Relaxed structures from a DFT study of these cases:
- a 2-atom Ir cluster on α-cristobalite SiO2(101) with 4.9 F per nm²
- a single Ir adatom on α-cristobalite SiO2(101) with 4.9 F per nm²
- a 3-atom Ir cluster on α-cristobalite SiO2(101) with 4.9 F per nm²
- a 4-atom Ir cluster on α-cristobalite SiO2(101) with 4.9 F per nm²
- a 5-atom Ir cluster on α-cristobalite SiO2(101) with 4.9 F per nm²
- a 6-atom Ir cluster on α-cristobalite SiO2(101) with 4.9 F per nm²

They can include metastable forms and reference structures, such as a clean host or a free molecule. Learned potentials proposed many of the starting structures, and made any amorphous part.

A slab (F8H8IrO56Si32, net moment 3 μB), relaxed in r2SCAN+rVV10 with the first 40 atoms held:
105
Lattice="12.8567 0 0 -2.0524 12.6918 0 0 0 26.7" pbc="T T F"
H 7.08 2.814 2
H 3.353 5.987 2
H -0.375 9.16 2
H 8.755 12.333 2
H 1.73 0.184 2.474
H 10.859 3.357 2.474
H 7.132 6.53 2.474
H 3.405 9.703 2.474
O 5.86 1.102 3.332
O 2.133 4.275 3.332
O 11.262 7.448 3.332
O 7.535 10.621 3.332
Si 6.589 2.542 3.355
Si 2.862 5.715 3.355
Si -0.866 8.888 3.355
Si 8.264 12.061 3.355
Si 2.254 0.294 3.843
O 9.267 0.518 3.774
Si 11.383 3.467 3.843
O 5.539 3.691 3.774
Si 7.656 6.64 3.843
O 1.812 6.864 3.774
Si 3.929 9.813 3.843
O 10.941 10.037 3.774
O 0 2.816 3.898
O 9.129 5.989 3.898
O 5.402 9.162 3.898
O 1.675 12.335 3.898
Si 5.232 0.017 4.345
O 2.383 1.84 4.29
Si 1.505 3.19 4.345
O 11.512 5.013 4.29
Si 10.634 6.363 4.345
O 7.785 8.186 4.29
Si 6.907 9.536 4.345
O 4.058 11.359 4.29
O 7.806 2.578 4.414
O 4.078 5.75 4.414
O 0.351 8.923 4.414
O 9.48 12.096 4.414
Si 9.104 1.719 4.848
Si 5.374 4.891 4.846
Si 1.649 8.064 4.847
Si 10.778 11.237 4.846
O 10.409 2.673 4.866
O 6.68 5.844 4.867
O 2.953 9.02 4.866
O -0.775 12.193 4.866
O 5.268 0.651 5.83
O 1.537 3.823 5.832
O 10.676 7.005 5.828
O 6.933 10.163 5.835
O 8.907 1.129 6.335
O 5.154 4.303 6.335
O 1.45 7.47 6.333
O 10.577 10.643 6.331
Si 4.717 0.358 7.316
O 0.272 2.107 7.337
Si 0.997 3.55 7.326
O 9.408 5.269 7.289
Si 10.125 6.715 7.316
O 5.643 8.452 7.324
Si 6.384 9.889 7.328
O 1.916 11.62 7.301
O 3.665 1.515 7.723
O -0.047 4.702 7.747
O 9.069 7.861 7.732
O 5.342 11.043 7.749
Si 9.52 1.277 7.826
O 7.286 3.81 7.802
Si 5.811 4.455 7.805
Si 2.062 7.624 7.823
Si -1.667 10.789 7.821
O 10.997 0.628 7.885
O 3.53 6.959 7.893
O -0.195 10.129 7.884
O 9.663 2.829 8.249
O 5.927 6 8.243
O 2.21 9.178 8.236
O -1.52 12.342 8.241
Si 12.504 0.99 8.315
Si 8.78 4.17 8.288
Si 5.037 7.338 8.315
Si 1.312 10.509 8.3
O 5.926 0.401 8.377
O 2.233 3.603 8.369
O 11.335 6.759 8.381
O 7.605 9.92 8.383
O 8.547 0.487 8.833
Si 3.51 2.719 8.779
O 4.849 3.634 8.829
Si -0.22 5.912 8.804
O 1.08 6.857 8.841
Si 8.907 9.068 8.795
O 10.209 10.011 8.831
Si 5.181 12.255 8.81
F 8.817 4.787 9.734
F 12.542 1.551 9.783
F 5.074 7.9 9.782
F 1.351 11.09 9.76
F 3.309 2.149 10.225
F -0.431 5.326 10.241
F 8.701 8.48 10.231
F 4.967 11.667 10.245
Ir 6.334 3.068 10.904

A slab (F8H8IrO56Si32, net moment 1 μB), relaxed in r2SCAN+rVV10 with the first 40 atoms held:
105
Lattice="12.8567 0 0 -2.0524 12.6918 0 0 0 26.7" pbc="T T F"
H 7.08 2.814 2
H 3.353 5.987 2
H -0.375 9.16 2
H 8.755 12.333 2
H 1.73 0.184 2.474
H 10.859 3.357 2.474
H 7.132 6.53 2.474
H 3.405 9.703 2.474
O 5.86 1.102 3.332
O 2.133 4.275 3.332
O 11.262 7.448 3.332
O 7.535 10.621 3.332
Si 6.589 2.542 3.355
Si 2.862 5.715 3.355
Si -0.866 8.888 3.355
Si 8.264 12.061 3.355
Si 2.254 0.294 3.843
O 9.267 0.518 3.774
Si 11.383 3.467 3.843
O 5.539 3.691 3.774
Si 7.656 6.64 3.843
O 1.812 6.864 3.774
Si 3.929 9.813 3.843
O 10.941 10.037 3.774
O 0 2.816 3.898
O 9.129 5.989 3.898
O 5.402 9.162 3.898
O 1.675 12.335 3.898
Si 5.232 0.017 4.345
O 2.383 1.84 4.29
Si 1.505 3.19 4.345
O 11.512 5.013 4.29
Si 10.634 6.363 4.345
O 7.785 8.186 4.29
Si 6.907 9.536 4.345
O 4.058 11.359 4.29
O 7.806 2.578 4.414
O 4.078 5.75 4.414
O 0.351 8.923 4.414
O 9.48 12.096 4.414
Si 5.376 4.891 4.842
Si 9.102 1.718 4.85
O 10.407 2.672 4.868
O 6.679 5.848 4.866
Si 1.649 8.068 4.851
O 2.958 9.018 4.868
Si 10.78 11.235 4.852
O -0.78 12.198 4.861
O 5.256 0.684 5.813
O 1.522 3.824 5.833
O 10.649 6.992 5.835
O 6.971 10.165 5.828
O 8.89 1.141 6.347
O 5.169 4.29 6.323
O 10.597 10.626 6.331
O 1.464 7.493 6.352
Si 4.631 0.491 7.287
O 0.172 2.14 7.31
Si 0.915 3.572 7.306
O 9.286 5.338 7.333
Si 10.063 6.757 7.318
Si 6.409 9.962 7.316
O 1.746 11.81 7.308
O 5.595 8.57 7.38
O 5.395 11.191 7.618
O 3.661 1.723 7.656
O -0.154 4.729 7.665
O 9.039 7.942 7.706
Si 9.471 1.325 7.849
Si 5.749 4.515 7.814
Si -1.621 10.811 7.817
Si 2.011 7.616 7.865
O -0.147 10.191 7.906
O 10.927 0.651 7.96
O 7.198 3.819 7.953
O 3.512 7.039 7.993
O 5.937 6.086 8.128
O 9.613 2.885 8.239
O -1.564 12.384 8.184
O 5.878 0.557 8.336
Si 12.459 1.012 8.313
Si 8.713 4.213 8.332
Si 5.042 7.403 8.343
O 2.05 9.182 8.331
O 2.096 3.658 8.405
O 11.268 6.78 8.394
O 7.601 10.009 8.397
Si 1.301 10.764 8.5
Si 5.096 12.35 8.698
Si 3.444 2.858 8.779
Si -0.299 5.895 8.773
O 1.029 6.801 8.837
Si 8.911 9.14 8.785
O 10.226 10.053 8.832
O 8.45 0.584 8.871
O 4.709 3.853 8.851
Ir 3.405 10.208 9.421
F 12.542 1.576 9.779
F 8.778 4.774 9.8
F 0.719 11.549 9.777
F 5.221 7.833 9.851
F 3.277 2.207 10.194
F -0.513 5.265 10.191
F 8.681 8.537 10.214
F 4.875 11.646 10.161

A slab (F8H8IrO56Si32, net moment 1 μB), relaxed in r2SCAN+rVV10 with the first 40 atoms held:
105
Lattice="12.8567 0 0 -2.0524 12.6918 0 0 0 26.7" pbc="T T F"
H 7.08 2.814 2
H 3.353 5.987 2
H -0.375 9.16 2
H 8.755 12.333 2
H 1.73 0.184 2.474
H 10.859 3.357 2.474
H 7.132 6.53 2.474
H 3.405 9.703 2.474
O 5.86 1.102 3.332
O 2.133 4.275 3.332
O 11.262 7.448 3.332
O 7.535 10.621 3.332
Si 6.589 2.542 3.355
Si 2.862 5.715 3.355
Si -0.866 8.888 3.355
Si 8.264 12.061 3.355
Si 2.254 0.294 3.843
O 9.267 0.518 3.774
Si 11.383 3.467 3.843
O 5.539 3.691 3.774
Si 7.656 6.64 3.843
O 1.812 6.864 3.774
Si 3.929 9.813 3.843
O 10.941 10.037 3.774
O 0 2.816 3.898
O 9.129 5.989 3.898
O 5.402 9.162 3.898
O 1.675 12.335 3.898
Si 5.232 0.017 4.345
O 2.383 1.84 4.29
Si 1.505 3.19 4.345
O 11.512 5.013 4.29
Si 10.634 6.363 4.345
O 7.785 8.186 4.29
Si 6.907 9.536 4.345
O 4.058 11.359 4.29
O 7.806 2.578 4.414
O 4.078 5.75 4.414
O 0.351 8.923 4.414
O 9.48 12.096 4.414
Si 5.367 4.898 4.833
Si 1.653 8.061 4.847
Si 10.779 11.236 4.848
Si 9.104 1.722 4.862
O 10.413 2.67 4.862
O 6.678 5.844 4.872
O 2.954 9.023 4.868
O -0.773 12.191 4.867
O 5.269 0.65 5.833
O 1.552 3.823 5.831
O 10.691 6.995 5.83
O 6.924 10.124 5.852
O 5.024 4.378 6.323
O 1.521 7.431 6.331
O 10.588 10.631 6.333
O 8.93 1.166 6.367
O 9.572 5.115 7.246
Si 4.798 0.243 7.322
O 0.459 1.982 7.321
Si 1.113 3.456 7.339
O 7.318 3.693 7.281
Si 10.211 6.592 7.322
O 2.103 11.456 7.251
O 5.872 8.264 7.392
Si 6.495 9.77 7.365
Si 5.869 4.251 7.683
O 3.68 1.284 7.843
Si 2.161 7.516 7.814
O 9.132 7.699 7.807
O -0.107 10.127 7.792
Si -1.608 10.726 7.808
O 11.039 0.776 7.896
Si 9.514 1.31 7.879
O 0.025 4.521 7.86
O 3.665 6.885 7.865
O 5.388 10.823 7.872
Si 8.606 4.192 8.21
O 6.049 0.299 8.334
Si 12.569 0.97 8.331
O 2.4 3.521 8.316
O 11.471 6.671 8.333
Si 5.162 7.192 8.347
O 2.258 9.055 8.289
O 7.768 9.857 8.346
Si 1.402 10.418 8.263
O -1.564 12.255 8.309
O 9.458 2.818 8.45
O 6.048 5.784 8.365
O 5.017 3.389 8.732
O 8.644 0.323 8.815
Si 3.618 2.585 8.796
Si -0.127 5.801 8.829
O 1.224 6.681 8.815
Si 9.023 8.957 8.81
O 10.364 9.837 8.816
Si 5.261 12.125 8.829
F 1.413 11.043 9.706
F -0.199 1.567 9.783
Ir 7.648 5.434 9.791
F 5.199 7.694 9.835
F 3.387 2.152 10.281
F -0.367 5.331 10.302
F 8.762 8.465 10.277
F 5.003 11.639 10.296
F 8.862 5.152 11.163

A slab (F8H8IrO56Si32, net moment 1 μB), relaxed in PBEsol with the first 40 atoms held:
105
Lattice="12.8567 0 0 -2.0524 12.6918 0 0 0 26.7" pbc="T T F"
H 7.08 2.814 2
H 3.353 5.987 2
H -0.375 9.16 2
H 8.755 12.333 2
H 1.73 0.184 2.474
H 10.859 3.357 2.474
H 7.132 6.53 2.474
H 3.405 9.703 2.474
O 5.86 1.102 3.332
O 2.133 4.275 3.332
O 11.262 7.448 3.332
O 7.535 10.621 3.332
Si 6.589 2.542 3.355
Si 2.862 5.715 3.355
Si -0.866 8.888 3.355
Si 8.264 12.061 3.355
Si 2.254 0.294 3.843
O 9.267 0.518 3.774
Si 11.383 3.467 3.843
O 5.539 3.691 3.774
Si 7.656 6.64 3.843
O 1.812 6.864 3.774
Si 3.929 9.813 3.843
O 10.941 10.037 3.774
O 0 2.816 3.898
O 9.129 5.989 3.898
O 5.402 9.162 3.898
O 1.675 12.335 3.898
Si 5.232 0.017 4.345
O 2.383 1.84 4.29
Si 1.505 3.19 4.345
O 11.512 5.013 4.29
Si 10.634 6.363 4.345
O 7.785 8.186 4.29
Si 6.907 9.536 4.345
O 4.058 11.359 4.29
O 7.806 2.578 4.414
O 4.078 5.75 4.414
O 0.351 8.923 4.414
O 9.48 12.096 4.414
Si 9.103 1.715 4.868
O 10.413 2.673 4.883
Si 5.38 4.891 4.855
O 6.686 5.85 4.882
Si 1.653 8.07 4.859
O 2.965 9.02 4.883
Si 10.784 11.235 4.865
O -0.774 12.203 4.876
O 5.253 0.681 5.822
O 6.991 10.156 5.837
O 1.507 3.801 5.854
O 10.635 6.969 5.854
O 8.879 1.144 6.371
O 5.166 4.312 6.352
O 1.468 7.513 6.374
O 10.621 10.633 6.358
Si 4.61 0.53 7.299
Si 0.891 3.587 7.34
Si 6.402 9.956 7.323
O 1.68 11.869 7.346
O 0.101 2.173 7.386
O 9.298 5.308 7.404
Si 10.054 6.744 7.351
O 5.576 8.564 7.384
O 3.654 1.791 7.635
O 5.372 11.188 7.58
O -0.137 4.797 7.679
O 9.012 7.931 7.725
Si 9.412 1.286 7.905
Si 5.736 4.539 7.856
Si 2.021 7.669 7.888
Si -1.631 10.828 7.866
O 10.881 0.619 8.028
O 7.176 3.819 8.011
O 3.503 7.039 8.05
O -0.153 10.201 8.011
O 5.947 6.109 8.189
O -1.581 12.405 8.243
O 9.568 2.843 8.335
O 2.127 9.262 8.305
O 5.842 0.592 8.37
Si 12.407 1.023 8.387
Si 8.694 4.197 8.414
O 11.257 6.821 8.436
Si 5.036 7.424 8.394
O 7.574 10.004 8.435
O 2.066 3.678 8.456
Si 1.298 10.819 8.557
Si 5.002 12.283 8.726
Si 3.429 2.884 8.807
Si -0.29 5.951 8.808
Si 8.892 9.129 8.816
O 8.382 0.518 8.902
O 4.681 3.902 8.903
O 1.014 6.908 8.888
O 10.203 10.056 8.867
Ir 3.438 10.283 9.418
F 12.486 1.567 9.869
F 8.754 4.761 9.889
F 5.212 7.88 9.902
F 0.762 11.572 9.88
F 3.277 2.191 10.213
F -0.48 5.31 10.234
F 8.668 8.526 10.255
F 4.851 11.63 10.262

A slab (F8H8IrO56Si32, net moment 1 μB), relaxed in rev-vdW-DF2 with the first 40 atoms held:
105
Lattice="12.8567 0 0 -2.0524 12.6918 0 0 0 26.7" pbc="T T F"
H 7.08 2.814 2
H 3.353 5.987 2
H -0.375 9.16 2
H 8.755 12.333 2
H 1.73 0.184 2.474
H 10.859 3.357 2.474
H 7.132 6.53 2.474
H 3.405 9.703 2.474
O 5.86 1.102 3.332
O 2.133 4.275 3.332
O 11.262 7.448 3.332
O 7.535 10.621 3.332
Si 6.589 2.542 3.355
Si 2.862 5.715 3.355
Si -0.866 8.888 3.355
Si 8.264 12.061 3.355
Si 2.254 0.294 3.843
O 9.267 0.518 3.774
Si 11.383 3.467 3.843
O 5.539 3.691 3.774
Si 7.656 6.64 3.843
O 1.812 6.864 3.774
Si 3.929 9.813 3.843
O 10.941 10.037 3.774
O 0 2.816 3.898
O 9.129 5.989 3.898
O 5.402 9.162 3.898
O 1.675 12.335 3.898
Si 5.232 0.017 4.345
O 2.383 1.84 4.29
Si 1.505 3.19 4.345
O 11.512 5.013 4.29
Si 10.634 6.363 4.345
O 7.785 8.186 4.29
Si 6.907 9.536 4.345
O 4.058 11.359 4.29
O 7.806 2.578 4.414
O 4.078 5.75 4.414
O 0.351 8.923 4.414
O 9.48 12.096 4.414
Si 9.1 1.715 4.872
O 10.416 2.669 4.895
Si 5.38 4.893 4.86
O 6.689 5.853 4.89
Si 1.647 8.057 4.864
O 2.961 9.014 4.891
Si 10.79 11.229 4.88
O -0.776 12.21 4.883
O 5.237 0.702 5.817
O 1.508 3.83 5.845
O 10.639 6.995 5.846
O 6.966 10.191 5.834
O 1.421 7.374 6.319
O 8.84 1.154 6.381
O 5.191 4.331 6.37
O 10.69 10.605 6.382
Si 4.554 0.643 7.281
O 0.078 2.195 7.336
Si 0.849 3.623 7.313
Si 10.046 6.786 7.34
O 5.443 8.601 7.264
Si 6.307 9.98 7.294
O 9.28 5.348 7.396
O 1.511 12.066 7.401
O 3.704 1.983 7.597
O -0.236 4.791 7.635
O 5.31 11.23 7.599
O 8.993 7.973 7.689
Si 2.046 7.499 7.814
Si 9.39 1.326 7.908
Si 5.756 4.602 7.872
O 3.528 6.802 7.869
Si -1.679 10.864 7.93
O 10.847 0.637 8.023
O 7.173 3.837 8.067
O 2.215 9.071 8.125
O 6.041 6.183 8.167
O -1.64 12.456 8.229
O 9.578 2.884 8.324
Si 4.983 7.402 8.25
O -0.194 10.333 8.314
O 5.782 0.603 8.364
Si 12.369 1.08 8.368
Si 8.702 4.239 8.425
O 11.252 6.87 8.43
O 7.446 9.956 8.448
O 2.005 3.752 8.454
Si 4.987 12.359 8.707
Si 3.41 3.025 8.805
Si -0.329 5.934 8.792
Si 8.807 9.138 8.809
Si 1.134 11.215 8.777
O 8.355 0.581 8.934
O 4.648 4.066 8.927
O 1.048 6.78 8.866
O 10.081 10.123 8.876
Ir 2.984 10.152 9.462
F 4.957 8.009 9.733
F 12.444 1.664 9.84
F 8.796 4.812 9.9
F 0.632 12.271 9.883
F 4.611 11.628 10.14
F 3.277 2.316 10.209
F -0.567 5.272 10.208
F 8.608 8.489 10.238

A slab (F8H8Ir2O56Si32, net moment 4 μB), relaxed in r2SCAN+rVV10 with the first 40 atoms held:
106
Lattice="12.8567 0 0 -2.0524 12.6918 0 0 0 26.7" pbc="T T F"
H 7.08 2.814 2
H 3.353 5.987 2
H -0.375 9.16 2
H 8.755 12.333 2
H 1.73 0.184 2.474
H 10.859 3.357 2.474
H 7.132 6.53 2.474
H 3.405 9.703 2.474
O 5.86 1.102 3.332
O 2.133 4.275 3.332
O 11.262 7.448 3.332
O 7.535 10.621 3.332
Si 6.589 2.542 3.355
Si 2.862 5.715 3.355
Si -0.866 8.888 3.355
Si 8.264 12.061 3.355
Si 2.254 0.294 3.843
O 9.267 0.518 3.774
Si 11.383 3.467 3.843
O 5.539 3.691 3.774
Si 7.656 6.64 3.843
O 1.812 6.864 3.774
Si 3.929 9.813 3.843
O 10.941 10.037 3.774
O 0 2.816 3.898
O 9.129 5.989 3.898
O 5.402 9.162 3.898
O 1.675 12.335 3.898
Si 5.232 0.017 4.345
O 2.383 1.84 4.29
Si 1.505 3.19 4.345
O 11.512 5.013 4.29
Si 10.634 6.363 4.345
O 7.785 8.186 4.29
Si 6.907 9.536 4.345
O 4.058 11.359 4.29
O 7.806 2.578 4.414
O 4.078 5.75 4.414
O 0.351 8.923 4.414
O 9.48 12.096 4.414
Si 9.103 1.719 4.846
Si 5.377 4.892 4.847
Si 1.649 8.065 4.845
Si 10.778 11.237 4.846
O 10.41 2.668 4.867
O 6.679 5.849 4.864
O 2.953 9.02 4.865
O -0.775 12.192 4.866
O 5.257 0.649 5.833
O 1.529 3.81 5.837
O 10.675 7.019 5.821
O 6.961 10.156 5.833
O 8.9 1.132 6.343
O 5.179 4.306 6.334
O 1.445 7.474 6.33
O 10.566 10.648 6.332
O 9.347 5.303 7.242
Si 4.674 0.396 7.316
O 0.205 2.136 7.347
Si 0.967 3.564 7.33
Si 10.092 6.734 7.298
O 5.565 8.541 7.347
Si 6.385 9.932 7.32
O 1.85 11.668 7.31
O 3.667 1.585 7.721
O -0.065 4.74 7.717
O 9.049 7.897 7.707
O 5.414 11.174 7.66
Si 9.515 1.343 7.819
Si 5.78 4.5 7.827
Si 2.036 7.651 7.826
Si -1.693 10.805 7.826
O 10.955 0.638 7.943
O 7.255 3.854 7.902
O 3.502 6.987 7.921
O -0.225 10.143 7.906
O 9.678 2.898 8.198
O 5.923 6.066 8.2
O 2.19 9.213 8.212
O -1.55 12.363 8.232
Si 12.478 1.009 8.337
Si 8.766 4.23 8.306
Si 5.01 7.383 8.321
Si 1.282 10.536 8.306
O 5.876 0.396 8.393
O 2.175 3.604 8.396
O 11.289 6.764 8.38
O 7.578 9.936 8.403
Si 3.499 2.778 8.801
O 4.778 3.749 8.835
Si -0.251 5.933 8.79
O 1.034 6.901 8.837
Si 8.887 9.08 8.794
O 10.178 10.038 8.839
Si 5.147 12.283 8.796
O 8.483 0.618 8.879
F 8.908 4.923 9.708
F 12.533 1.553 9.809
F 5.065 7.916 9.798
F 1.336 11.095 9.774
F 3.299 2.171 10.23
F -0.448 5.331 10.222
F 8.687 8.471 10.223
F 5.005 11.552 10.172
Ir 7.836 1.939 10.67
Ir 6.837 3.208 12.164

A slab (F8H8Ir2O56Si32, net moment 4 μB), relaxed in r2SCAN+rVV10 with the first 40 atoms held:
106
Lattice="12.8567 0 0 -2.0524 12.6918 0 0 0 26.7" pbc="T T F"
H 7.08 2.814 2
H 3.353 5.987 2
H -0.375 9.16 2
H 8.755 12.333 2
H 1.73 0.184 2.474
H 10.859 3.357 2.474
H 7.132 6.53 2.474
H 3.405 9.703 2.474
O 5.86 1.102 3.332
O 2.133 4.275 3.332
O 11.262 7.448 3.332
O 7.535 10.621 3.332
Si 6.589 2.542 3.355
Si 2.862 5.715 3.355
Si -0.866 8.888 3.355
Si 8.264 12.061 3.355
Si 2.254 0.294 3.843
O 9.267 0.518 3.774
Si 11.383 3.467 3.843
O 5.539 3.691 3.774
Si 7.656 6.64 3.843
O 1.812 6.864 3.774
Si 3.929 9.813 3.843
O 10.941 10.037 3.774
O 0 2.816 3.898
O 9.129 5.989 3.898
O 5.402 9.162 3.898
O 1.675 12.335 3.898
Si 5.232 0.017 4.345
O 2.383 1.84 4.29
Si 1.505 3.19 4.345
O 11.512 5.013 4.29
Si 10.634 6.363 4.345
O 7.785 8.186 4.29
Si 6.907 9.536 4.345
O 4.058 11.359 4.29
O 7.806 2.578 4.414
O 4.078 5.75 4.414
O 0.351 8.923 4.414
O 9.48 12.096 4.414
Si 9.103 1.716 4.848
Si 5.376 4.892 4.847
Si 1.649 8.065 4.845
Si 10.778 11.237 4.846
O 10.407 2.671 4.867
O 6.679 5.848 4.865
O 2.953 9.021 4.865
O -0.774 12.192 4.865
O 5.254 0.653 5.83
O 1.539 3.833 5.827
O 10.666 7.008 5.827
O 6.946 10.164 5.832
O 8.91 1.109 6.336
O 5.181 4.301 6.334
O 1.447 7.475 6.331
O 10.575 10.647 6.332
Si 4.688 0.413 7.32
O 0.219 2.149 7.306
Si 0.967 3.58 7.314
O 9.301 5.357 7.305
Si 10.09 6.766 7.314
Si 6.383 9.927 7.322
O 5.603 8.515 7.353
O 1.897 11.67 7.351
O 3.66 1.586 7.717
O -0.071 4.75 7.706
O 9.073 7.955 7.706
O 5.361 11.129 7.679
Si 9.546 1.334 7.808
Si 5.776 4.483 7.829
Si 2.045 7.646 7.824
Si -1.671 10.826 7.82
O 10.996 0.646 7.904
O 7.24 3.814 7.928
O 3.514 6.983 7.908
O -0.206 10.154 7.897
O 9.671 2.904 8.125
O 5.927 6.045 8.21
O 2.201 9.205 8.218
O -1.507 12.386 8.201
Si 12.511 1.027 8.315
Si 8.754 4.216 8.301
Si 5.021 7.368 8.323
Si 1.299 10.532 8.321
O 5.915 0.466 8.373
O 2.172 3.62 8.386
O 11.296 6.78 8.385
O 7.584 9.979 8.395
O 8.518 0.572 8.844
Si 3.482 2.779 8.796
O 4.774 3.735 8.842
Si -0.248 5.937 8.788
O 1.046 6.894 8.836
Si 8.898 9.134 8.797
O 10.192 10.087 8.848
Si 5.151 12.291 8.768
F -0.241 1.588 9.774
F 8.845 4.767 9.766
F 5.063 7.904 9.799
F 1.339 11.071 9.796
F 3.279 2.168 10.222
F -0.448 5.331 10.217
F 8.69 8.516 10.22
F 4.965 11.669 10.191
Ir 9.237 1.267 10.915
Ir 10.176 2.161 12.688

A slab (F8H8Ir2O56Si32, net moment 4 μB), relaxed in r2SCAN+rVV10 with the first 40 atoms held:
106
Lattice="12.8567 0 0 -2.0524 12.6918 0 0 0 26.7" pbc="T T F"
H 7.08 2.814 2
H 3.353 5.987 2
H -0.375 9.16 2
H 8.755 12.333 2
H 1.73 0.184 2.474
H 10.859 3.357 2.474
H 7.132 6.53 2.474
H 3.405 9.703 2.474
O 5.86 1.102 3.332
O 2.133 4.275 3.332
O 11.262 7.448 3.332
O 7.535 10.621 3.332
Si 6.589 2.542 3.355
Si 2.862 5.715 3.355
Si -0.866 8.888 3.355
Si 8.264 12.061 3.355
Si 2.254 0.294 3.843
O 9.267 0.518 3.774
Si 11.383 3.467 3.843
O 5.539 3.691 3.774
Si 7.656 6.64 3.843
O 1.812 6.864 3.774
Si 3.929 9.813 3.843
O 10.941 10.037 3.774
O 0 2.816 3.898
O 9.129 5.989 3.898
O 5.402 9.162 3.898
O 1.675 12.335 3.898
Si 5.232 0.017 4.345
O 2.383 1.84 4.29
Si 1.505 3.19 4.345
O 11.512 5.013 4.29
Si 10.634 6.363 4.345
O 7.785 8.186 4.29
Si 6.907 9.536 4.345
O 4.058 11.359 4.29
O 7.806 2.578 4.414
O 4.078 5.75 4.414
O 0.351 8.923 4.414
O 9.48 12.096 4.414
Si 9.103 1.72 4.834
Si 5.378 4.893 4.843
Si 1.649 8.065 4.847
Si 10.778 11.238 4.848
O 10.403 2.677 4.865
O 6.679 5.85 4.864
O 2.953 9.021 4.865
O -0.772 12.189 4.862
O 5.266 0.656 5.833
O 1.522 3.781 5.847
O 10.671 7.004 5.829
O 6.947 10.175 5.831
O 8.882 1.114 6.313
O 5.198 4.298 6.33
O 1.467 7.478 6.339
O 10.588 10.623 6.325
Si 4.743 0.419 7.339
Si 10.139 6.757 7.33
O 5.662 8.49 7.345
Si 6.422 9.91 7.328
Si 0.993 3.567 7.362
O 9.398 5.324 7.351
O 1.962 11.676 7.383
O 0.173 2.196 7.477
O 11.085 0.609 7.7
Si 9.644 1.291 7.726
O 0.001 4.794 7.723
O 9.091 7.914 7.738
O 5.381 11.076 7.748
O 3.719 1.576 7.777
Si 5.834 4.472 7.807
Si 2.092 7.656 7.821
Si -1.635 10.825 7.802
O 7.302 3.802 7.871
O 3.558 6.982 7.892
O -0.163 10.148 7.854
O 9.73 2.846 8.146
O 5.983 6.033 8.199
O 2.254 9.214 8.21
O -1.468 12.368 8.19
Si 8.816 4.159 8.29
Si 5.068 7.348 8.31
Si 1.329 10.527 8.315
O 6.005 0.477 8.364
O 2.257 3.655 8.372
O 11.358 6.818 8.385
O 7.636 9.973 8.387
Si 12.526 0.997 8.479
O 8.65 0.536 8.805
Si 3.542 2.801 8.819
O 4.858 3.73 8.843
Si -0.189 5.974 8.796
Si 8.947 9.124 8.797
O 10.253 10.053 8.839
Si 5.25 12.319 8.75
O 1.105 6.928 8.865
F 0.838 1.617 9.806
F 8.86 4.641 9.786
F 5.11 7.884 9.789
F 1.339 11.037 9.804
F -0.41 5.367 10.228
F 8.721 8.546 10.238
F 5.137 11.823 10.25
F 3.397 2.255 10.28
Ir 11.855 1.155 10.698
Ir 9.789 0.299 10.976

A slab (F8H8Ir2O56Si32, net moment 4 μB), relaxed in r2SCAN+rVV10 with the first 40 atoms held:
106
Lattice="12.8567 0 0 -2.0524 12.6918 0 0 0 26.7" pbc="T T F"
H 7.08 2.814 2
H 3.353 5.987 2
H -0.375 9.16 2
H 8.755 12.333 2
H 1.73 0.184 2.474
H 10.859 3.357 2.474
H 7.132 6.53 2.474
H 3.405 9.703 2.474
O 5.86 1.102 3.332
O 2.133 4.275 3.332
O 11.262 7.448 3.332
O 7.535 10.621 3.332
Si 6.589 2.542 3.355
Si 2.862 5.715 3.355
Si -0.866 8.888 3.355
Si 8.264 12.061 3.355
Si 2.254 0.294 3.843
O 9.267 0.518 3.774
Si 11.383 3.467 3.843
O 5.539 3.691 3.774
Si 7.656 6.64 3.843
O 1.812 6.864 3.774
Si 3.929 9.813 3.843
O 10.941 10.037 3.774
O 0 2.816 3.898
O 9.129 5.989 3.898
O 5.402 9.162 3.898
O 1.675 12.335 3.898
Si 5.232 0.017 4.345
O 2.383 1.84 4.29
Si 1.505 3.19 4.345
O 11.512 5.013 4.29
Si 10.634 6.363 4.345
O 7.785 8.186 4.29
Si 6.907 9.536 4.345
O 4.058 11.359 4.29
O 7.806 2.578 4.414
O 4.078 5.75 4.414
O 0.351 8.923 4.414
O 9.48 12.096 4.414
Si 9.103 1.718 4.846
Si 5.377 4.892 4.849
Si 1.646 8.064 4.847
Si 10.777 11.237 4.847
O 10.407 2.675 4.867
O 6.682 5.845 4.865
O 2.953 9.015 4.869
O -0.774 12.191 4.866
O 5.263 0.644 5.834
O 1.541 3.825 5.829
O 10.66 7.002 5.827
O 6.961 10.192 5.821
O 8.904 1.123 6.331
O 5.181 4.309 6.338
O 1.426 7.481 6.345
O 10.578 10.641 6.333
Si 4.74 0.344 7.331
O 0.284 2.082 7.312
Si 1.03 3.512 7.325
Si 10.183 6.721 7.339
O 5.771 8.391 7.251
Si 6.436 9.861 7.31
O 1.968 11.586 7.317
O 9.513 5.256 7.396
O 11.014 0.598 7.846
Si 9.535 1.243 7.816
O 3.682 1.471 7.777
O 7.32 3.82 7.821
Si 5.825 4.431 7.82
O -0.026 4.656 7.765
O 3.607 7.018 7.754
Si 2.123 7.624 7.796
O 9.119 7.836 7.797
Si -1.647 10.786 7.816
O 5.353 10.969 7.759
O -0.175 10.127 7.855
O -1.498 12.335 8.242
Si 12.513 0.974 8.296
O 9.674 2.787 8.268
Si 8.812 4.142 8.326
O 5.945 5.974 8.28
O 11.474 6.828 8.313
Si 5.102 7.339 8.278
O 2.196 9.151 8.287
Si 1.321 10.501 8.312
O 5.975 0.375 8.367
O 2.263 3.556 8.356
O 7.656 9.925 8.364
O 8.577 0.431 8.821
Si 3.552 2.704 8.821
O 4.898 3.58 8.817
Si -0.177 5.883 8.787
Si 8.942 9.074 8.821
O 10.251 10.005 8.846
Si 5.208 12.199 8.798
O 1.219 6.741 8.855
F 5.141 8.026 9.688
F 12.518 1.548 9.759
F 8.789 4.679 9.803
F 1.326 11.084 9.77
F -0.473 5.371 10.236
F 4.987 11.642 10.245
F 3.322 2.128 10.257
F 8.713 8.523 10.268
Ir 2.628 5.976 10.579
Ir 4.094 5.287 12.062
